Relaxed surfaces of Rh2ZrSb2Sn (P-4m2)

Miller indices refer to the conventional cell with roughly a = 4.5 Å, c = 12.7 Å. A slab's termination, or an adsorbate's site, needn't be the most stable one. Unless it was free, the lattice is the bulk crystal's, which may come from another functional.

A (001) slab with CO added as an adsorbate (CORh8Sb8Sn4Zr4), relaxed in RPBE with the first 17 atoms held:
26
Lattice="6.3973 0 0 0 6.3973 0 0 0 28.002" pbc="T T F"
Rh 0 0 6.657
Sn 1.637 1.637 7.937
Sb 4.796 1.601 7.925
Sb 1.601 4.796 7.925
Sn 4.76 4.76 7.937
Rh 3.199 0 9.634
Rh 0 3.199 9.634
Zr 4.797 1.601 11.128
Zr 1.601 4.797 11.128
Sb 1.594 1.594 11.19
Sb 4.804 4.804 11.19
Rh 0 0 12.748
Rh 3.199 3.199 12.754
Sb 4.792 1.605 14.312
Sb 1.605 4.792 14.312
Zr 1.598 1.598 14.374
Zr 4.799 4.799 14.374
Rh 6.386 3.223 15.869
Rh 3.224 6.386 15.867
Sb 1.454 1.45 17.495
Sn 4.775 1.47 17.627
Sb 4.611 4.614 17.577
Sn 1.466 4.772 17.629
Rh 3 3.001 18.982
C 2.378 2.394 20.683
O 2.015 2.041 21.727

A (001) slab with CO added as an adsorbate (CORh8Sb8Sn4Zr4), relaxed in RPBE with the first 17 atoms held:
26
Lattice="6.3973 0 0 0 6.3973 0 0 0 28.002" pbc="T T F"
Rh 0 0 6.657
Sn 1.637 1.637 7.937
Sb 4.796 1.601 7.925
Sb 1.601 4.796 7.925
Sn 4.76 4.76 7.937
Rh 3.199 0 9.634
Rh 0 3.199 9.634
Zr 4.797 1.601 11.128
Zr 1.601 4.797 11.128
Sb 1.594 1.594 11.19
Sb 4.804 4.804 11.19
Rh 0 0 12.748
Rh 3.199 3.199 12.754
Sb 4.792 1.605 14.312
Sb 1.605 4.792 14.312
Zr 1.598 1.598 14.374
Zr 4.799 4.799 14.374
Rh 0.003 3.196 15.88
Rh 3.201 6.395 15.88
Sn 4.897 1.501 17.464
Sn 1.685 4.712 17.555
Sb 1.584 1.476 17.661
Sb 4.92 4.812 17.661
Rh 3.36 3.035 18.968
C 4.119 2.257 20.513
O 4.524 1.838 21.517

A (001) slab with CH3 added as an adsorbate (CH3Rh8Sb8Sn4Zr4), relaxed in RPBE with the first 17 atoms held:
28
Lattice="6.3973 0 0 0 6.3973 0 0 0 28.002" pbc="T T F"
Rh 0 0 6.657
Sn 1.637 1.637 7.937
Sb 4.796 1.601 7.925
Sb 1.601 4.796 7.925
Sn 4.76 4.76 7.937
Rh 3.199 0 9.634
Rh 0 3.199 9.634
Zr 4.797 1.601 11.128
Zr 1.601 4.797 11.128
Sb 1.594 1.594 11.19
Sb 4.804 4.804 11.19
Rh 0 0 12.748
Rh 3.199 3.199 12.754
Sb 4.792 1.605 14.312
Sb 1.605 4.792 14.312
Zr 1.598 1.598 14.374
Zr 4.799 4.799 14.374
Rh 3.202 0.013 15.863
Rh 6.374 3.211 15.9
Sn 4.811 1.532 17.526
Sb 1.546 1.495 17.581
Sn 1.578 4.8 17.555
Sb 4.764 4.774 17.646
Rh 3.178 3.023 18.92
H 3.569 0.905 20.666
C 3.522 1.999 20.705
H 4.452 2.401 21.134
H 2.653 2.316 21.306
